Relaxed crystal structures

NbNiB2 (Pnma), no spin, relaxed in r2SCAN:
{"group": "Pnma", "cell": {"a": 5.997, "b": 3.125, "c": 8.159}, "sites": [["Nb", "4c", 0.8679, 0.25, 0.1326], ["Ni", "4c", 0.4997, 0.75, 0.115], ["B", "4c", 0.1724, 0.75, 0.1686], ["B", "4c", 0.2608, 0.25, 0.0767]]}

TaNiB2 (Pnma), relaxed in r2SCAN:
{"group": "Pnma", "cell": {"a": 5.993, "b": 3.108, "c": 8.132}, "sites": [["Ta", "4c", 0.867, 0.25, 0.1327], ["Ni", "4c", 0.5004, 0.75, 0.1158], ["B", "4c", 0.1715, 0.75, 0.1682], ["B", "4c", 0.2589, 0.25, 0.0756]]}

HfNiB2 (Pnma), relaxed in r2SCAN:
{"group": "Pnma", "cell": {"a": 6.123, "b": 3.166, "c": 8.372}, "sites": [["Hf", "4c", 0.8669, 0.25, 0.1356], ["Ni", "4c", 0.502, 0.75, 0.1131], ["B", "4c", 0.1759, 0.75, 0.1649], ["B", "4c", 0.2627, 0.25, 0.0752]]}

ScNiB2 (Pnma), relaxed in r2SCAN:
{"group": "Pnma", "cell": {"a": 6.177, "b": 3.126, "c": 8.462}, "sites": [["Sc", "4c", 0.8702, 0.25, 0.1376], ["Ni", "4c", 0.5113, 0.75, 0.1132], ["B", "4c", 0.1863, 0.75, 0.1614], ["B", "4c", 0.269, 0.25, 0.0779]]}

ScNiB2 (Pnma), relaxed in r2SCAN:
{"group": "Pnma", "cell": {"a": 5.649, "b": 5.016, "c": 5.802}, "sites": [["Sc", "4c", 0.0176, 0.25, 0.6676], ["Ni", "4c", 0.1861, 0.25, 0.1731], ["B", "8d", 0.3632, 0.0822, 0.4606]]}

ScNiSi2 (Cmcm), relaxed in r2SCAN:
{"group": "Cmcm", "cell": {"a": 3.737, "b": 16.644, "c": 3.785}, "sites": [["Sc", "4c", 0, 0.1022, 0.25], ["Ni", "4c", 0, 0.3282, 0.25], ["Si", "4c", 0, 0.4598, 0.25], ["Si", "4c", 0, 0.749, 0.25]]}

VNiB2 (Pnma), relaxed in r2SCAN:
{"group": "Pnma", "cell": {"a": 5.802, "b": 3.014, "c": 7.829}, "sites": [["V", "4c", 0.8718, 0.25, 0.1287], ["Ni", "4c", 0.4966, 0.75, 0.1179], ["B", "4c", 0.1609, 0.75, 0.1649], ["B", "4c", 0.2524, 0.25, 0.073]]}

ZrNiB2 (Pnma), relaxed in r2SCAN:
{"group": "Pnma", "cell": {"a": 6.169, "b": 3.194, "c": 8.465}, "sites": [["Zr", "4c", 0.867, 0.25, 0.1358], ["Ni", "4c", 0.5018, 0.75, 0.112], ["B", "4c", 0.1787, 0.75, 0.1646], ["B", "4c", 0.2653, 0.25, 0.0764]]}
